Relaxed point defects in Ag2MgSnTe4 (I-42m)

Each is one defect in a periodic cell, named by the atoms that it adds and removes. Nearby atoms may have rearranged, and its site needn't be the most stable one. Unless it was free, the lattice is the bulk crystal's, which may come from another functional.

Ag in place of one Te atom (Ag13Mg6Sn6Te23, charge -1), relaxed in r2SCAN+rVV10:
48
Lattice="3.1979 -9.5938 -6.4649 3.1979 9.5938 -6.4649 9.5938 -3.1979 6.4649" pbc="T T T"
Te 7.725 -1.421 -11.184
Ag 6.284 -3.125 -9.526
Ag 7.038 0.648 -9.357
Te 7.991 -4.808 -8.172
Te 11.075 -1.596 -8.221
Te 4.856 4.715 -8.125
Te 4.641 -1.71 -7.854
Sn 6.503 0.167 -6.747
Sn 6.412 -6.382 -6.518
Mg 9.535 -3.166 -6.497
Sn 12.749 -0.147 -6.397
Mg 3.263 3.215 -6.401
Sn 6.332 6.412 -6.318
Te 11.25 -4.712 -4.871
Te 7.923 -1.522 -4.947
Te 4.799 1.466 -4.884
Te 11.036 1.512 -4.866
Te 7.957 4.579 -4.858
Te 8.076 -7.821 -4.796
Te 4.965 -4.789 -4.744
Te 14.51 -1.821 -4.736
Ag 6.573 -9.668 -3.588
Ag 3.097 -6.241 -3.504
Ag 9.445 6.305 -3.287
Ag 9.783 -6.32 -3.18
Ag 6.454 -3.023 -3.188
Ag 3.24 -0.085 -3.218
Ag 9.462 -0.065 -3.196
Ag 6.31 3.042 -3.234
Ag 12.701 2.981 -3.217
Ag 12.822 -3.272 -3.067
Te 8.173 -4.617 -1.708
Te 11.241 -1.51 -1.651
Te 1.643 1.634 -1.719
Te 11.147 4.746 -1.718
Te 11.157 -8.06 -1.563
Te 4.804 -1.603 -1.55
Te 7.969 1.586 -1.581
Sn 9.725 -3.093 0.038
Sn 9.593 3.201 0.003
Mg 6.4 -0.011 0.079
Mg 12.683 -6.51 0.191
Mg 6.948 -5.883 0.349
Te 8.002 -1.666 1.709
Te 11.204 1.656 1.661
Te 11.076 -4.816 1.768
Ag 9.569 0.045 3.209
Mg 9.578 -3.182 6.301

Ag in place of one Te atom (Ag13Mg6Sn6Te23, charge -3), loosely relaxed in r2SCAN+rVV10:
48
Lattice="3.1979 -9.5938 -6.4649 3.1979 9.5938 -6.4649 9.5938 -3.1979 6.4649" pbc="T T T"
Mg 6.438 0.013 -12.831
Te 8.023 -1.222 -10.946
Ag 6.409 -3.043 -9.607
Ag 7.435 1.128 -9.029
Te 8.037 -4.814 -8.191
Te 11.276 -1.618 -8.075
Te 4.655 -1.691 -7.958
Te 4.795 4.885 -7.975
Mg 9.133 2.633 -7.371
Sn 6.455 0.124 -6.632
Sn 6.44 -6.411 -6.529
Mg 9.55 -3.138 -6.477
Mg 3.219 3.16 -6.423
Sn 12.727 -0.011 -6.087
Sn 6.444 6.355 -6.049
Te 10.806 1.908 -5.075
Te 8.308 4.365 -5.083
Te 8.178 -7.868 -4.899
Te 4.986 -4.663 -4.915
Te 11.268 -4.678 -4.815
Te 7.976 -1.538 -4.838
Te 4.759 1.526 -4.779
Te 14.758 -1.62 -4.501
Ag 6.482 3.207 -3.367
Ag 9.665 0.105 -3.333
Ag 9.512 6.223 -3.324
Ag 9.733 -6.274 -3.165
Ag 3.173 -0.116 -3.218
Ag 12.614 3.057 -3.248
Ag 3.382 -5.934 -3.139
Ag 6.505 -3.103 -3.108
Ag 12.893 -3.136 -3.135
Ag 6.779 -9.263 -3.002
Te 11.176 -1.537 -1.674
Te 1.591 1.586 -1.661
Te 11.076 -8.131 -1.57
Te 7.882 -4.947 -1.638
Te 8.015 1.607 -1.62
Te 11.198 4.804 -1.565
Te 4.723 -1.685 -1.536
Sn 9.544 -3.28 -0.075
Mg 12.645 -6.499 0.021
Mg 6.42 -0.076 -0.04
Sn 9.586 3.198 0.053
Te 11.091 -4.873 1.697
Te 7.991 -1.664 1.663
Te 11.245 1.665 1.699
Ag 9.57 0.029 3.211

Ag in place of one Te atom (Ag13Mg6Sn6Te23, charge -2, atomic moments summing to 0.5 μB), relaxed in r2SCAN+rVV10:
48
Lattice="3.1979 -9.5938 -6.4649 3.1979 9.5938 -6.4649 9.5938 -3.1979 6.4649" pbc="T T T"
Mg 6.432 0.01 -12.868
Te 7.989 -1.231 -10.968
Ag 6.424 -3.073 -9.608
Ag 7.41 1.122 -9.033
Te 8.049 -4.825 -8.181
Te 11.278 -1.628 -8.084
Te 4.75 4.87 -8.006
Te 4.744 -1.65 -7.937
Mg 9.193 2.676 -7.261
Sn 6.51 0.163 -6.607
Sn 6.437 -6.398 -6.519
Mg 9.566 -3.154 -6.476
Mg 3.193 3.147 -6.429
Sn 12.758 -0.019 -6.144
Sn 6.408 6.343 -6.08
Te 10.844 1.842 -5.066
Te 8.276 4.369 -5.09
Te 4.994 -4.675 -4.853
Te 7.98 -1.532 -4.851
Te 8.147 -7.835 -4.839
Te 11.302 -4.679 -4.824
Te 4.772 1.511 -4.803
Te 14.71 -1.647 -4.536
Ag 6.472 3.183 -3.367
Ag 9.638 0.09 -3.299
Ag 12.623 3.091 -3.28
Ag 9.5 6.213 -3.338
Ag 9.789 -6.272 -3.172
Ag 3.253 -5.955 -3.239
Ag 3.179 -0.098 -3.196
Ag 6.753 -9.352 -3.063
Ag 12.893 -3.157 -3.098
Ag 6.492 -3.053 -3.094
Te 7.935 -4.897 -1.677
Te 1.599 1.604 -1.66
Te 11.129 -8.096 -1.565
Te 11.127 -1.595 -1.65
Te 7.995 1.601 -1.604
Te 11.187 4.801 -1.592
Te 4.713 -1.669 -1.521
Mg 12.702 -6.459 0.043
Sn 9.521 -3.274 -0.033
Mg 6.394 -0.056 0.001
Sn 9.596 3.191 0.038
Te 11.097 -4.835 1.687
Te 7.985 -1.666 1.68
Te 11.244 1.664 1.697
Ag 9.581 0.031 3.207

Ag in place of one Mg atom (Ag13Mg5Sn6Te24, charge -1), relaxed in r2SCAN+rVV10:
48
Lattice="3.1979 -9.5938 -6.4649 3.1979 9.5938 -6.4649 9.5938 -3.1979 6.4649" pbc="T T T"
Ag 6.43 -3.192 -9.716
Ag 9.573 -0.03 -9.711
Te 7.995 -4.8 -8.112
Te 4.797 -1.602 -8.129
Te 11.194 -1.583 -8.11
Te 7.981 1.59 -8.122
Te 4.8 4.806 -8.119
Sn 6.384 -6.434 -6.518
Mg 3.194 -3.211 -6.456
Mg 9.607 -3.203 -6.457
Ag 15.978 -3.207 -6.456
Sn 6.392 -0.011 -6.485
Mg 9.594 3.187 -6.461
Sn 12.81 -0.041 -6.427
Sn 6.367 6.391 -6.431
Te 7.967 -7.976 -4.811
Te 4.834 -4.825 -4.836
Te 11.224 -4.828 -4.829
Te 7.986 -1.576 -4.82
Te 14.401 -1.601 -4.811
Te 4.815 1.579 -4.83
Te 11.219 1.592 -4.824
Te 8.002 4.809 -4.821
Te 4.801 7.994 -4.837
Ag 3.186 -6.384 -3.246
Ag 9.607 -6.405 -3.236
Ag 6.39 -3.195 -3.236
Ag 12.789 -3.177 -3.248
Ag 3.201 0.031 -3.211
Ag 9.599 0.025 -3.231
Ag 6.401 3.203 -3.243
Ag 12.765 3.218 -3.21
Ag 9.595 6.39 -3.213
Te 8.003 -4.794 -1.656
Te 11.174 -8.022 -1.632
Te 4.77 -1.627 -1.634
Te 11.171 -1.613 -1.643
Te 1.579 1.585 -1.644
Te 7.968 1.584 -1.638
Te 11.184 4.808 -1.638
Sn 9.608 3.2 -0.053
Sn 9.587 -3.208 0.005
Mg 6.37 -0.018 0.027
Mg 12.785 0.01 0.003
Te 11.175 1.627 1.637
Te 11.187 -4.778 1.658
Te 8.017 -1.616 1.661
Ag 9.626 0.004 3.24

Ag in place of one Sn atom (Ag13Mg6Sn5Te24, charge -3), relaxed in r2SCAN+rVV10:
48
Lattice="3.1979 -9.5938 -6.4649 3.1979 9.5938 -6.4649 9.5938 -3.1979 6.4649" pbc="T T T"
Mg 6.373 0.006 -12.833
Ag 6.346 -3.18 -9.652
Te 7.99 -4.78 -8.101
Te 4.811 -1.578 -8.103
Te 11.165 -1.606 -8.134
Te 7.974 1.584 -8.087
Te 4.792 4.788 -8.112
Sn 6.387 -6.36 -6.469
Mg 3.261 -3.124 -6.544
Ag 6.402 -0.025 -6.468
Sn 12.774 -0.028 -6.477
Mg 9.529 3.118 -6.508
Mg 9.53 -3.148 -6.383
Mg 3.264 3.135 -6.368
Te 8 -7.987 -4.865
Te 11.206 -4.806 -4.852
Te 4.803 -4.77 -4.837
Te 7.984 -1.596 -4.842
Te 14.351 -1.561 -4.755
Te 4.819 1.564 -4.847
Te 11.205 1.574 -4.818
Te 7.987 4.798 -4.813
Te 4.821 7.961 -4.782
Ag 6.478 -3.195 -3.254
Ag 9.582 -0.073 -3.278
Ag 6.31 3.181 -3.276
Ag 6.359 -9.527 -3.212
Ag 3.272 -6.396 -3.202
Ag 9.59 -6.379 -3.245
Ag 12.793 -3.251 -3.184
Ag 3.213 0.076 -3.25
Ag 12.787 3.2 -3.229
Te 4.786 -1.62 -1.7
Te 8.001 1.604 -1.734
Te 11.174 -7.993 -1.63
Te 7.99 -4.822 -1.594
Te 11.217 -1.581 -1.63
Te 1.569 1.595 -1.597
Te 11.184 4.798 -1.61
Mg 6.403 0.002 -0.069
Sn 3.204 -3.205 -0.013
Sn 9.638 -3.214 -0.027
Sn 9.561 3.157 -0.01
Te 8.021 -1.605 1.61
Te 11.193 1.61 1.618
Te 11.203 -4.788 1.663
Ag 6.403 -3.186 3.224
Ag 9.598 0.017 3.236

Ag in place of one Sn atom (Ag13Mg6Sn5Te24, charge -2, atomic moments summing to 0.7 μB), relaxed in r2SCAN+rVV10:
48
Lattice="3.1979 -9.5938 -6.4649 3.1979 9.5938 -6.4649 9.5938 -3.1979 6.4649" pbc="T T T"
Mg 6.377 0.002 -12.834
Ag 6.337 -3.177 -9.675
Te 7.967 -4.772 -8.117
Te 4.799 -1.58 -8.1
Te 11.167 -1.592 -8.13
Te 7.981 1.584 -8.077
Te 4.81 4.779 -8.108
Sn 6.384 -6.38 -6.474
Mg 3.234 -3.142 -6.537
Ag 6.39 -0.021 -6.5
Sn 12.776 -0.024 -6.467
Mg 9.547 3.13 -6.502
Sn 6.4 6.383 -6.464
Mg 9.513 -3.118 -6.403
Mg 3.286 3.118 -6.386
Te 8.014 -7.978 -4.874
Te 11.191 -4.794 -4.866
Te 4.82 -4.769 -4.849
Te 7.947 -1.552 -4.82
Te 14.357 -1.563 -4.758
Te 4.846 1.529 -4.812
Te 11.207 1.57 -4.808
Te 7.989 4.798 -4.806
Te 4.832 7.968 -4.777
Ag 9.591 -0.079 -3.253
Ag 6.312 3.19 -3.26
Ag 6.381 -9.512 -3.223
Ag 3.283 -6.398 -3.218
Ag 9.599 -6.379 -3.245
Ag 12.784 -3.256 -3.203
Ag 6.464 -3.19 -3.238
Ag 3.199 0.066 -3.232
Ag 12.791 3.189 -3.221
Te 4.768 -1.629 -1.688
Te 8.018 1.622 -1.722
Te 11.167 -8.008 -1.64
Te 7.996 -4.815 -1.614
Te 11.219 -1.605 -1.627
Te 1.562 1.594 -1.608
Te 11.194 4.803 -1.618
Mg 6.405 -0.002 -0.075
Sn 9.62 -3.22 -0.013
Sn 9.578 3.176 -0.012
Te 8.014 -1.605 1.611
Te 11.196 1.599 1.616
Te 11.195 -4.789 1.664
Ag 6.399 -3.185 3.23
Ag 9.593 0.013 3.229

Mg in place of one Te atom (Ag12Mg7Sn6Te23, charge +2), relaxed in r2SCAN+rVV10:
48
Lattice="3.1979 -9.5938 -6.4649 3.1979 9.5938 -6.4649 9.5938 -3.1979 6.4649" pbc="T T T"
Ag 6.278 -3.115 -9.497
Mg 6.446 0.034 -9.498
Te 11.139 -1.525 -8.166
Te 7.993 -4.726 -8.068
Te 4.865 4.826 -8.131
Te 4.744 -1.553 -7.869
Sn 6.709 0.283 -6.606
Sn 6.44 -6.362 -6.454
Mg 9.606 -3.145 -6.398
Mg 3.161 -3.296 -6.299
Mg 3.308 3.27 -6.35
Te 14.344 -1.734 -4.966
Te 4.606 7.872 -4.956
Te 7.913 -1.574 -4.852
Te 4.863 1.505 -4.863
Te 11.227 -4.78 -4.788
Te 11.103 1.452 -4.759
Te 8.027 -7.883 -4.736
Te 4.929 -4.794 -4.712
Te 7.841 4.701 -4.727
Ag 6.494 -9.849 -3.707
Ag 2.939 -6.251 -3.606
Ag 12.72 3.134 -3.306
Ag 9.503 6.377 -3.302
Ag 12.841 -3.239 -3.151
Ag 3.266 -0.037 -3.226
Ag 9.649 -6.309 -3.111
Ag 6.513 -3.181 -3.08
Ag 9.45 -0.123 -3.139
Ag 6.212 3.088 -3.113
Te 11.262 -8.004 -1.655
Te 11.344 -1.448 -1.666
Te 1.719 1.678 -1.716
Te 11.122 4.763 -1.72
Te 4.893 -1.524 -1.603
Te 7.989 1.626 -1.629
Te 8.096 -4.741 -1.448
Sn 9.518 -9.459 -0.108
Sn 3.382 -3.236 -0.076
Sn 9.802 -3.062 -0.055
Sn 9.573 3.189 0.027
Mg 6.468 0.053 0.121
Mg 7.348 -5.422 1.153
Te 11.167 -4.764 1.701
Te 8.076 -1.676 1.666
Te 11.211 1.677 1.684
Ag 9.634 0.002 3.176
Mg 9.646 -3.163 6.214

Mg in place of one Te atom (Ag12Mg7Sn6Te23, charge -2), loosely relaxed in r2SCAN+rVV10:
48
Lattice="3.1979 -9.5938 -6.4649 3.1979 9.5938 -6.4649 9.5938 -3.1979 6.4649" pbc="T T T"
Mg 6.489 -0.062 -12.839
Te 8.109 -1.146 -10.901
Ag 6.453 -2.964 -9.65
Mg 7.285 1.184 -9.137
Te 8.035 -4.805 -8.233
Te 11.184 -1.551 -8.208
Te 4.625 -1.793 -7.935
Te 4.815 4.769 -7.946
Sn 6.478 -6.424 -6.556
Sn 6.299 0.112 -6.628
Mg 9.532 -3.1 -6.537
Mg 3.185 3.129 -6.351
Sn 12.69 -0.073 -6.214
Sn 6.476 6.294 -6.031
Te 8.362 4.318 -5.098
Te 10.943 1.812 -4.975
Te 8.144 -7.923 -4.897
Te 5.045 -4.694 -4.872
Te 11.276 -4.643 -4.881
Te 7.935 -1.475 -4.912
Te 4.742 1.497 -4.711
Te 14.652 -1.726 -4.561
Ag 3.1 -5.89 -3.459
Ag 6.517 3.207 -3.375
Ag 9.79 -6.315 -3.282
Ag 9.634 0.049 -3.298
Ag 9.485 6.222 -3.333
Ag 12.709 3.029 -3.171
Ag 6.529 -3.04 -3.112
Ag 3.152 -0.116 -3.114
Ag 12.848 -3.222 -3.038
Ag 6.644 -8.855 -2.702
Te 8.053 -4.84 -1.715
Te 11.072 -8.14 -1.579
Te 11.142 -1.578 -1.616
Te 1.554 1.62 -1.646
Te 8.015 1.599 -1.612
Te 11.211 4.808 -1.599
Te 4.717 -1.728 -1.522
Mg 6.256 -6.897 -0.782
Sn 9.585 -3.28 -0.004
Mg 6.416 -0.1 -0.039
Sn 9.598 3.209 0.021
Mg 12.633 -6.566 0.08
Te 11.116 -4.863 1.726
Te 8.011 -1.683 1.671
Te 11.25 1.717 1.707
Ag 9.575 0.063 3.173

Mg in place of one Te atom (Ag12Mg7Sn6Te23, charge +1, atomic moments summing to 0.6 μB), relaxed in r2SCAN+rVV10:
48
Lattice="3.1979 -9.5938 -6.4649 3.1979 9.5938 -6.4649 9.5938 -3.1979 6.4649" pbc="T T T"
Ag 6.286 -3.071 -9.537
Mg 6.407 -0.009 -9.442
Te 11.104 -1.595 -8.237
Te 4.831 4.783 -8.159
Te 7.996 -4.727 -8.112
Te 4.712 -1.633 -7.797
Sn 6.66 0.244 -6.569
Sn 6.427 -6.347 -6.492
Sn 12.66 0.035 -6.525
Mg 9.583 -3.144 -6.428
Mg 3.332 3.266 -6.321
Te 14.426 -1.709 -4.901
Te 10.926 1.546 -4.942
Te 7.952 4.48 -4.914
Te 4.643 7.971 -4.9
Te 8.06 -7.798 -4.752
Te 11.275 -4.714 -4.81
Te 7.975 -1.539 -4.819
Te 4.853 1.491 -4.798
Te 4.979 -4.723 -4.742
Ag 6.579 -9.771 -3.709
Ag 3.002 -6.152 -3.637
Ag 9.42 6.246 -3.355
Ag 12.627 3.016 -3.323
Ag 3.219 -0.08 -3.214
Ag 9.721 -6.245 -3.134
Ag 12.933 -3.248 -3.115
Ag 6.525 -3.098 -3.061
Ag 9.528 -0.034 -3.117
Ag 6.299 3.116 -3.12
Te 11.399 -1.424 -1.678
Te 1.68 1.67 -1.716
Te 11.135 4.754 -1.712
Te 11.181 -8.037 -1.637
Te 4.84 -1.551 -1.564
Te 7.976 1.597 -1.565
Te 8.135 -4.69 -1.495
Sn 9.825 -3.018 -0.084
Sn 3.326 -3.292 -0.006
Sn 9.586 3.192 0.034
Mg 6.418 0.02 0.147
Mg 12.663 -6.54 0.182
Mg 7.521 -5.277 1.159
Te 11.082 -4.782 1.713
Te 8.049 -1.726 1.678
Te 11.203 1.665 1.705
Ag 9.579 0.002 3.19
Mg 9.632 -3.17 6.264

Mg in place of one Te atom (Ag12Mg7Sn6Te23, charge -1, atomic moments summing to 0.5 μB), loosely relaxed in r2SCAN+rVV10:
48
Lattice="3.1979 -9.5938 -6.4649 3.1979 9.5938 -6.4649 9.5938 -3.1979 6.4649" pbc="T T T"
Te 8.087 -1.15 -10.915
Ag 6.471 -2.988 -9.628
Mg 7.135 1.072 -9.241
Te 8.054 -4.803 -8.205
Te 11.174 -1.556 -8.204
Te 4.802 4.717 -7.986
Te 4.746 -1.665 -7.916
Sn 6.458 -6.393 -6.546
Mg 9.557 -3.129 -6.497
Sn 6.438 0.179 -6.542
Mg 3.181 3.112 -6.351
Mg 3.276 9.541 -6.404
Sn 12.73 -0.035 -6.339
Sn 6.442 6.272 -6.086
Te 8.318 4.317 -5.098
Te 10.996 1.716 -4.978
Te 11.318 -4.656 -4.869
Te 7.96 -1.508 -4.868
Te 8.096 -7.878 -4.839
Te 5.018 -4.694 -4.838
Te 14.531 -1.694 -4.667
Te 4.754 1.482 -4.709
Ag 3.041 -5.94 -3.529
Ag 6.495 3.192 -3.363
Ag 9.473 6.207 -3.352
Ag 9.811 -6.304 -3.293
Ag 9.611 0.052 -3.252
Ag 12.723 3.03 -3.185
Ag 6.499 -3.042 -3.09
Ag 3.152 -0.126 -3.112
Ag 12.845 -3.208 -3.025
Ag 6.566 -8.972 -2.775
Te 8.062 -4.838 -1.736
Te 11.15 -8.07 -1.6
Te 11.116 -1.601 -1.591
Te 1.575 1.624 -1.647
Te 7.995 1.606 -1.584
Te 11.207 4.799 -1.624
Te 4.72 -1.708 -1.505
Mg 6.321 -6.85 -0.685
Sn 9.552 -3.274 0.025
Mg 6.394 -0.076 0.012
Sn 9.624 3.195 0.022
Mg 12.706 -6.463 0.073
Te 11.11 -4.851 1.722
Te 7.998 -1.672 1.703
Te 11.274 1.716 1.717
Ag 9.606 0.058 3.173

Mg in place of one Ag atom (Ag11Mg7Sn6Te24, charge +1), relaxed in r2SCAN+rVV10:
48
Lattice="3.1979 -9.5938 -6.4649 3.1979 9.5938 -6.4649 9.5938 -3.1979 6.4649" pbc="T T T"
Ag 6.401 -3.213 -9.695
Te 7.969 -4.811 -8.095
Te 4.8 -1.61 -8.132
Te 11.192 -1.585 -8.116
Te 7.983 1.573 -8.091
Te 4.794 4.809 -8.103
Sn 6.413 -6.456 -6.488
Mg 9.594 -3.204 -6.449
Sn 6.343 -0.035 -6.446
Te 7.993 -7.982 -4.794
Te 4.834 -4.802 -4.83
Te 11.233 -4.8 -4.821
Te 7.981 -1.572 -4.818
Te 14.377 -1.591 -4.84
Te 4.816 1.598 -4.806
Te 11.21 1.57 -4.805
Te 7.992 4.804 -4.791
Te 4.817 7.943 -4.829
Ag 6.382 -9.61 -3.266
Mg 3.203 -6.392 -3.235
Ag 9.615 -6.374 -3.245
Ag 6.412 -3.172 -3.205
Ag 12.792 -3.193 -3.207
Ag 3.195 0.017 -3.238
Ag 9.584 0.008 -3.218
Ag 6.391 3.208 -3.21
Te 11.187 -8.001 -1.669
Te 8.001 -4.801 -1.658
Te 4.783 -1.59 -1.655
Te 11.165 -1.613 -1.65
Te 1.586 1.603 -1.664
Te 11.177 4.778 -1.653
Te 7.991 1.607 -1.648
Sn 9.575 -9.563 -0.039
Mg 6.42 -6.378 0.03
Mg 12.761 -6.381 -0.006
Sn 3.252 -3.198 0.01
Sn 9.583 -3.21 -0.009
Mg 0.022 -0.039 -0.017
Mg 6.404 -0.002 0.018
Mg 12.756 -0.028 0.021
Sn 9.589 3.186 -0.009
Te 11.184 -4.77 1.647
Te 8.017 -1.623 1.646
Te 11.182 1.618 1.647
Ag 9.587 -6.382 3.208
Ag 6.403 -3.182 3.238
Ag 9.592 0.003 3.213

Sn in place of one Te atom (Ag12Mg6Sn7Te23, charge -2), loosely relaxed in r2SCAN+rVV10:
48
Lattice="3.1979 -9.5938 -6.4649 3.1979 9.5938 -6.4649 9.5938 -3.1979 6.4649" pbc="T T T"
Mg 6.417 0.032 -12.566
Te 8.203 -1.352 -10.913
Te 5.358 1.735 -10.604
Ag 6.382 -3.039 -9.698
Sn 7.706 1.201 -8.745
Te 7.929 -4.877 -8.236
Te 11.135 -1.739 -8.173
Te 4.608 4.851 -8.179
Te 4.54 -1.876 -8.003
Mg 9.279 3.012 -6.95
Sn 6.285 -0.132 -6.687
Sn 6.378 -6.434 -6.523
Mg 9.47 -3.226 -6.527
Sn 6.167 6.389 -6.323
Sn 12.802 -0.382 -6.21
Te 11.017 1.649 -5.162
Te 8.039 4.675 -5.047
Te 8.231 -7.782 -4.924
Te 4.971 -4.686 -4.858
Te 11.314 -4.645 -4.871
Te 7.95 -1.531 -4.884
Te 4.792 1.498 -4.9
Ag 6.429 3.182 -3.382
Ag 12.489 3.179 -3.369
Ag 9.68 0.093 -3.347
Ag 9.553 6.269 -3.312
Ag 9.851 -6.238 -3.166
Ag 12.995 -3.166 -3.169
Ag 3.182 0.029 -3.198
Ag 6.902 -9.295 -3.148
Ag 6.457 -3.022 -3.117
Ag 3.694 -5.841 -2.736
Te 7.974 -4.831 -1.708
Te 11.109 -1.663 -1.72
Te 8.028 1.621 -1.687
Te 11.003 -8.212 -1.602
Te 4.668 -1.635 -1.567
Te 1.497 1.544 -1.574
Te 11.256 4.9 -1.502
Mg 6.413 -0.056 -0.056
Mg 12.761 -0.085 -0.052
Sn 9.539 -3.259 -0.03
Sn 9.601 3.22 -0.021
Mg 12.525 -6.634 0.09
Te 11.241 1.653 1.615
Te 11.1 -4.788 1.703
Te 8.02 -1.634 1.656
Ag 9.623 0.068 3.226

Sn in place of one Te atom (Ag12Mg6Sn7Te23, charge -1, atomic moments summing to 0.6 μB), relaxed in r2SCAN+rVV10:
48
Lattice="3.1979 -9.5938 -6.4649 3.1979 9.5938 -6.4649 9.5938 -3.1979 6.4649" pbc="T T T"
Mg 6.444 -0.02 -12.762
Ag 6.368 -3.157 -9.658
Sn 7.779 1.422 -8.667
Te 7.979 -4.869 -8.174
Te 11.109 -1.646 -8.115
Te 4.668 4.857 -8.085
Te 4.631 -1.806 -8.01
Sn 6.352 -0.038 -6.682
Sn 6.396 -6.441 -6.517
Mg 9.498 -3.216 -6.471
Sn 6.36 6.344 -6.398
Sn 12.826 -0.271 -6.228
Te 11.093 1.647 -5.002
Te 5.016 -4.645 -4.888
Te 7.963 -1.498 -4.882
Te 4.811 1.508 -4.876
Te 8.059 4.687 -4.933
Te 8.139 -7.844 -4.847
Te 11.291 -4.685 -4.828
Te 4.892 7.998 -4.69
Te 14.858 -1.608 -4.339
Ag 6.652 -9.541 -3.348
Ag 9.641 0.063 -3.292
Ag 6.41 3.16 -3.328
Ag 12.612 3.192 -3.283
Ag 9.761 -6.274 -3.174
Ag 3.174 0.009 -3.243
Ag 9.522 6.366 -3.241
Ag 3.379 -5.868 -3.146
Ag 12.927 -3.178 -3.138
Ag 6.491 -3.014 -3.132
Te 7.993 -4.787 -1.681
Te 11.139 -1.627 -1.683
Te 8.004 1.606 -1.656
Te 11.041 -8.144 -1.581
Te 4.715 -1.6 -1.599
Te 1.54 1.564 -1.628
Te 11.181 4.862 -1.568
Mg 6.239 -6.517 -0.315
Sn 9.568 -3.225 -0.004
Mg 12.75 -0.082 0.022
Mg 6.417 -0.026 -0.003
Sn 9.578 3.205 0.006
Mg 12.607 -6.555 0.053
Te 11.191 1.623 1.643
Te 11.123 -4.8 1.685
Te 8.005 -1.635 1.671
Ag 9.571 0.045 3.251

Sn in place of one Ag atom (Ag11Mg6Sn7Te24, charge +3), loosely relaxed in r2SCAN+rVV10:
48
Lattice="3.1979 -9.5938 -6.4649 3.1979 9.5938 -6.4649 9.5938 -3.1979 6.4649" pbc="T T T"
Ag 6.419 -3.237 -9.707
Te 7.949 -4.811 -8.074
Te 4.807 -1.678 -8.125
Te 11.186 -1.588 -8.134
Te 7.994 1.524 -8.112
Te 4.774 4.845 -8.131
Sn 6.46 -6.532 -6.506
Mg 9.59 -3.207 -6.457
Sn 6.251 -0.071 -6.403
Te 8.062 -7.946 -4.763
Te 4.881 -4.772 -4.799
Te 11.281 -4.753 -4.846
Te 7.952 -1.59 -4.833
Te 14.304 -1.632 -4.813
Te 11.117 1.534 -4.82
Te 4.812 1.626 -4.779
Te 7.997 4.777 -4.762
Te 4.847 7.903 -4.819
Ag 6.433 -9.605 -3.336
Sn 3.194 -6.398 -3.249
Ag 9.703 -6.326 -3.25
Ag 9.517 -0.028 -3.199
Ag 3.152 0.06 -3.239
Ag 6.382 3.221 -3.165
Ag 12.782 -3.241 -3.111
Ag 6.419 -3.136 -3.132
Te 11.219 -8.017 -1.691
Te 8.038 -4.796 -1.683
Te 11.133 -1.62 -1.663
Te 4.775 -1.522 -1.667
Te 1.545 1.631 -1.655
Te 11.212 4.769 -1.651
Te 7.993 1.62 -1.648
Sn 9.524 -9.496 -0.092
Mg 12.678 -6.352 -0.002
Mg 6.451 -6.297 0.023
Sn 3.358 -3.167 0.034
Sn 9.568 -3.199 0.006
Mg 0.087 -0.087 -0.02
Mg 12.71 -0.096 0.028
Mg 6.441 0.006 0.031
Sn 9.603 3.186 -0.023
Te 11.212 1.634 1.619
Te 11.163 -4.753 1.668
Te 8.008 -1.631 1.661
Ag 9.519 -6.406 3.118
Ag 9.613 0.017 3.142
Ag 6.419 -3.201 3.254

Sn in place of one Ag atom (Ag11Mg6Sn7Te24, charge +1), relaxed in r2SCAN+rVV10:
48
Lattice="3.1979 -9.5938 -6.4649 3.1979 9.5938 -6.4649 9.5938 -3.1979 6.4649" pbc="T T T"
Ag 6.436 -3.186 -9.699
Te 8.057 -4.786 -8.181
Te 4.837 -1.559 -8.168
Te 11.147 -1.594 -8.155
Te 8.092 1.451 -7.926
Te 4.604 4.912 -7.929
Sn 6.472 -6.407 -6.583
Mg 9.6 -3.204 -6.449
Sn 6.382 -0.112 -6.367
Sn 6.397 6.418 -6.395
Mg 9.639 3.2 -6.337
Te 4.96 -4.651 -5.04
Te 14.258 -1.724 -4.981
Te 7.991 -7.937 -4.835
Te 11.229 -4.802 -4.828
Te 11.251 1.532 -4.761
Te 4.851 1.556 -4.774
Te 7.991 4.836 -4.782
Te 4.786 8.033 -4.821
Te 8.006 -1.654 -4.734
Ag 6.413 -9.563 -3.311
Ag 9.617 -6.366 -3.259
Sn 3.206 -6.353 -3.233
Ag 12.733 -3.186 -3.163
Ag 3.199 0.006 -3.218
Ag 9.581 0.002 -3.208
Ag 6.452 3.174 -3.239
Ag 6.395 -3.222 -3.114
Te 11.161 -8.022 -1.698
Te 1.601 1.636 -1.7
Te 11.152 4.761 -1.696
Te 7.994 -4.863 -1.621
Te 4.746 -1.623 -1.632
Te 11.147 -1.604 -1.605
Te 7.995 1.583 -1.628
Sn 9.535 -9.579 -0.085
Mg 12.748 -6.34 -0.123
Sn 9.564 -3.232 0
Mg 6.379 -0.016 0.017
Sn 9.592 3.183 -0.009
Mg 12.715 -0.076 0.137
Te 11.224 -4.768 1.619
Te 8.009 -1.625 1.64
Te 11.168 1.655 1.695
Ag 9.607 -6.339 3.15
Ag 6.405 -3.157 3.245
Ag 9.578 0.004 3.191
Mg 9.623 -3.244 6.353
